Relaxed point defects in CaZrO3 (R3c)

Each is one defect in a periodic cell, named by the atoms that it adds and removes. Nearby atoms may have rearranged, and its site needn't be the most stable one. Unless it was free, the lattice is the bulk crystal's, which may come from another functional.

One Zr vacancy (Ca16O48Zr15), relaxed in r2SCAN:
79
Lattice="5.6529 9.7912 0 0 -19.5823 0 0 6.5274 -9.5731" pbc="T T T"
Ca 2.788 -8.105 -9.536
Ca 2.872 1.641 -9.535
Ca 5.635 6.504 -9.515
Ca 5.644 -3.233 -9.037
Zr 2.783 -1.611 -8.678
Zr 0.004 3.234 -8.724
Zr 5.652 3.309 -8.664
Zr 2.854 8.181 -8.691
O 0.58 4.799 -7.781
O 1.228 -11.644 -7.675
O 1.189 -7.827 -7.658
O 3.883 -6.904 -7.707
O 0.989 -1.962 -7.714
O 3.388 0.121 -7.73
O 1.217 1.88 -7.729
O 4.031 6.788 -7.706
O 3.441 9.918 -7.73
O 0.623 -4.825 -7.641
O 3.859 -2.814 -7.614
O 3.911 2.961 -7.631
Ca 0.034 -9.788 -7.301
Ca 3.006 -4.798 -7.093
Ca 2.662 4.96 -7.094
Ca 5.651 9.81 -7.112
Zr 2.848 -8.155 -6.328
Zr 2.822 1.62 -6.33
Zr 5.644 6.544 -6.323
O 1.577 -9.559 -5.373
O 4.606 1.092 -5.358
O 2.41 -6.396 -5.298
O 1.77 -3.631 -5.302
O 1.623 0.298 -5.306
O 2.284 3.309 -5.277
O 4.324 5.288 -5.299
O 5.068 8.227 -5.303
O 4.579 11.056 -5.3
O 1.397 -13.541 -5.161
O 4.728 -4.533 -5.174
Ca 0.008 -6.457 -4.872
O 5.65 -3.433 -4.879
Ca 2.751 -11.492 -4.815
Ca 2.775 -1.639 -4.76
Ca 0.046 3.224 -4.721
Zr 5.619 9.777 -3.899
Zr 0.101 -9.621 -3.837
Zr 2.785 -4.88 -3.832
Zr 2.838 4.805 -3.817
O 1.162 -11.146 -3.019
O 3.843 -10.177 -2.973
O 0.698 -7.989 -2.994
O 1.01 -5.214 -2.986
O 3.415 -3.159 -2.967
O 1.226 -1.344 -2.977
O 3.962 -0.402 -2.998
O 4.055 3.444 -3.001
O 0.516 1.698 -2.916
O 3.329 6.57 -2.906
O 1.099 -15.104 -2.849
O 4.017 -6.168 -2.831
Ca 0.016 -13.074 -2.359
Ca 5.609 6.573 -2.372
Ca 2.923 -8.13 -2.298
Ca 2.794 1.571 -2.347
Zr 0.022 -16.349 -1.46
Zr 2.828 -11.389 -1.516
Zr 2.798 -1.637 -1.509
Zr 5.651 3.287 -1.511
O 2.214 -9.671 -0.579
O 1.765 -6.814 -0.584
O 1.624 -3.043 -0.628
O 4.516 1.872 -0.617
O 5.004 4.964 -0.621
O 1.597 -12.699 -0.525
O 4.482 -7.868 -0.457
O 4.553 -2.024 -0.513
O 2.268 0.055 -0.523
O 1.819 2.913 -0.549
O 4.546 7.823 -0.522
O 5.155 -4.858 -0.43
